Relaxed surfaces of La3Ga3PdSi2 (P-62m)

Miller indices refer to the conventional cell with roughly a = 7.4 Å, c = 4.4 Å. A slab's termination, or an adsorbate's site, needn't be the most stable one. Unless it was free, the lattice is the bulk crystal's, which may come from another functional.

A (11-21) slab (12 Ga, 12 La, 4 Pd and 8 Si atoms), relaxed in r2SCAN with the first 18 atoms held:
36
Lattice="8.5984 0 0 -0.9979 8.5403 0 0 0 25.0597" pbc="T T F"
Pd 1.1 1.236 10.642
Si 6.5 4.083 10.642
Si 3.301 6.93 10.642
La 4.316 1.655 11.12
La 1.143 4.479 11.12
La 6.543 7.352 11.097
Ga 7.538 2.072 11.595
Ga 4.382 4.924 11.558
Ga 1.183 7.727 11.595
Si 6.5 0.863 13.464
Pd 3.301 3.709 13.464
Si 0.102 6.556 13.464
La 1.143 1.285 13.919
La 6.517 4.128 13.942
La 3.344 6.952 13.942
Ga 4.382 1.66 14.418
Ga 1.14 4.545 14.418
Ga 6.583 7.397 14.38
Si 4.399 1.801 7.955
Si 1.278 4.578 7.955
Pd 6.532 7.34 8.238
La 4.331 4.867 8.293
La 7.492 2.019 8.373
La 1.136 7.676 8.373
Ga 2.176 2.445 8.697
Ga 7.68 5.198 8.713
Ga 4.272 8.232 8.713
Si 3.277 0.466 16.313
Si 0.083 3.309 16.313
Pd 5.497 6.177 16.321
La 6.508 0.825 16.749
La 3.323 3.734 16.693
La 0.064 6.56 16.749
Ga 1.007 1.132 17.076
Ga 6.429 3.967 17.094
Ga 3.194 6.846 17.094

A (30-32) slab (21 Ga, 21 La, 7 Pd and 14 Si atoms), relaxed in r2SCAN:
63
Lattice="7.4168 0 0 0 18.3123 0 0 0 24.8358" pbc="T T F"
La 2.614 3.046 7.921
Ga 1.104 6.441 7.947
La 2.359 9.281 7.94
Si 3.714 0.118 7.984
Si 3.64 12.374 8.006
La 2.446 15.304 7.984
Ga 1.339 0.163 8.063
Pd 3.54 6.036 8.126
Ga 1.245 12.431 8.092
La 6.204 1.438 9.287
Si 0.121 4.564 9.291
Ga 4.911 10.715 9.277
Si 7.386 10.712 9.327
La 6.131 13.722 9.332
Ga 5.089 4.508 9.362
La 6.05 7.578 9.404
Pd 0.039 16.759 9.389
Ga 4.949 16.845 9.394
Ga 1.281 3.053 10.833
Ga 1.154 9.107 10.812
Pd 3.693 9.088 10.758
Si 3.774 3.048 10.867
La 2.514 6.089 10.914
Ga 1.245 15.158 10.869
Si 3.72 15.3 10.897
La 2.477 12.141 11.042
La 2.482 18.291 10.996
Ga 4.945 13.711 12.342
Pd 0.057 1.55 12.418
Ga 4.988 1.55 12.418
La 6.229 4.577 12.424
Si 7.387 7.642 12.393
La 6.171 10.706 12.418
Si 7.387 13.771 12.443
La 6.229 16.836 12.412
Ga 4.945 7.702 12.494
La 2.482 3.121 13.84
La 2.477 9.271 13.794
Si 3.72 6.112 13.938
La 2.514 15.323 13.921
Ga 1.281 0.047 14.003
Si 3.774 0.052 13.968
Ga 1.245 6.254 13.966
Ga 1.154 12.306 14.024
Pd 3.693 12.325 14.078
Ga 4.949 4.568 15.442
Pd 0.039 4.653 15.447
La 6.05 13.834 15.432
La 6.204 1.662 15.549
La 6.131 7.691 15.504
Si 7.386 10.7 15.509
Si 0.121 16.849 15.544
Ga 5.089 16.904 15.473
Ga 4.911 10.698 15.559
Ga 1.245 8.981 16.744
Pd 3.54 15.376 16.71
Ga 1.339 2.937 16.772
Si 3.64 9.039 16.829
La 2.614 0.054 16.914
Si 3.714 2.982 16.852
La 2.446 6.109 16.852
La 2.359 12.131 16.896
Ga 1.104 14.972 16.889

A (20-21) slab (24 Ga, 24 La, 8 Pd and 16 Si atoms), relaxed in r2SCAN:
72
Lattice="7.4168 0 0 0 21.6289 0 0 0 25.9749" pbc="T T F"
Pd 7.181 19.744 8.121
Ga 4.846 20.529 8.057
La 2.57 6.009 8.358
La 6.269 16.948 8.394
Si 3.63 3.225 8.764
Si 7.395 14.041 8.83
Ga 1.228 3.336 8.861
Ga 5.015 14.084 8.9
La 2.174 0.107 9.123
La 6.163 10.929 9.266
Ga 4.983 7.921 9.493
Si 0.061 7.951 9.486
Si 3.784 18.651 9.532
Ga 1.366 18.654 9.686
La 6.141 4.763 9.897
La 2.47 15.55 9.941
Ga 4.915 1.549 10.025
Pd 7.401 1.767 10.416
Pd 3.734 12.571 10.447
Ga 1.233 12.672 10.43
La 2.482 9.561 10.807
La 6.197 20.338 10.909
Ga 1.223 6.536 11.143
Si 3.733 6.57 11.195
Si 0.032 17.326 11.286
Ga 4.944 17.342 11.275
La 2.499 3.503 11.739
La 6.156 14.336 11.843
Ga 1.247 0.383 12.121
Si 3.704 0.537 12.077
Si 0.016 11.326 12.106
Ga 4.974 11.241 12.158
La 6.224 8.254 12.542
La 2.507 19.067 12.676
Pd 0.018 5.244 12.924
Ga 4.954 5.255 12.94
Ga 1.245 16.058 13.035
Pd 3.726 16.069 13.051
La 6.215 2.247 13.298
La 2.516 13.059 13.433
Ga 1.266 10.073 13.817
Si 3.725 9.987 13.869
Si 7.413 20.776 13.898
Ga 4.955 20.931 13.854
La 2.448 6.978 14.132
La 6.207 17.811 14.236
Ga 1.236 3.971 14.7
Si 3.74 3.988 14.689
Si 0.025 14.743 14.78
Ga 4.932 14.778 14.832
La 2.488 0.975 15.066
La 6.19 11.752 15.168
Ga 4.942 8.642 15.545
Pd 0.025 8.742 15.528
Pd 3.692 19.547 15.559
Ga 1.207 19.764 15.95
La 6.178 5.764 16.034
La 2.433 16.551 16.078
Ga 5.074 2.659 16.289
Si 0.076 2.663 16.443
Ga 1.275 13.392 16.482
Si 3.769 13.363 16.489
La 2.455 10.385 16.709
La 5.882 21.207 16.852
Ga 1.307 7.23 17.075
Si 3.687 7.273 17.145
Ga 4.937 17.977 17.114
Si 7.338 18.088 17.211
La 2.561 4.366 17.58
La 6.278 15.304 17.617
Ga 1.138 0.785 17.918
Pd 3.473 1.57 17.854

A (21-31) slab (15 Ga, 15 La, 5 Pd and 10 Si atoms), relaxed in r2SCAN with the first 17 atoms held:
45
Lattice="8.5984 0 0 1.2029 11.3691 0 0 0 26.2114" pbc="T T F"
Si 8.701 7.402 11.353
Ga 3.384 11.169 11.372
La 3.344 7.904 11.718
Ga 6.583 8.443 12.032
Pd 3.301 4.644 12.06
La 6.517 5.169 12.419
Si 6.5 1.887 12.767
Ga 1.14 5.69 12.776
La 1.143 2.408 13.103
Ga 4.382 2.895 13.492
Si 2.303 10.498 13.473
La 5.545 11 13.838
Ga 7.581 0.17 14.151
Pd 5.502 7.74 14.18
La 8.718 8.265 14.539
Si 8.701 4.983 14.886
Ga 3.341 8.786 14.896
Pd 8.534 9.868 8.221
La 3.243 10.324 8.381
Ga 6.312 10.989 8.438
Si 3.436 7.261 8.595
La 6.527 7.634 8.88
Si 6.592 4.572 9.313
Ga 1.276 8.078 9.275
La 1.091 4.851 9.647
Ga 4.366 5.389 9.867
Pd 1.118 1.655 10.142
La 4.312 2.122 10.334
Ga 7.485 2.685 10.55
Si 5.532 10.18 10.652
La 8.714 10.702 10.98
La 3.396 5.494 15.143
Si 3.249 2.162 15.568
Ga 6.61 6.025 15.614
La 6.446 2.748 16.041
Ga 1.13 3.25 16.34
Pd 7.732 10.894 16.353
La 1.087 0.006 16.635
Ga 4.226 0.328 16.9
Si 2.345 8.016 17.02
La 5.551 8.529 17.268
Ga 8.731 8.956 17.575
Si 5.668 5.345 17.759
La 8.776 5.859 17.989
Ga 3.329 5.918 18.264
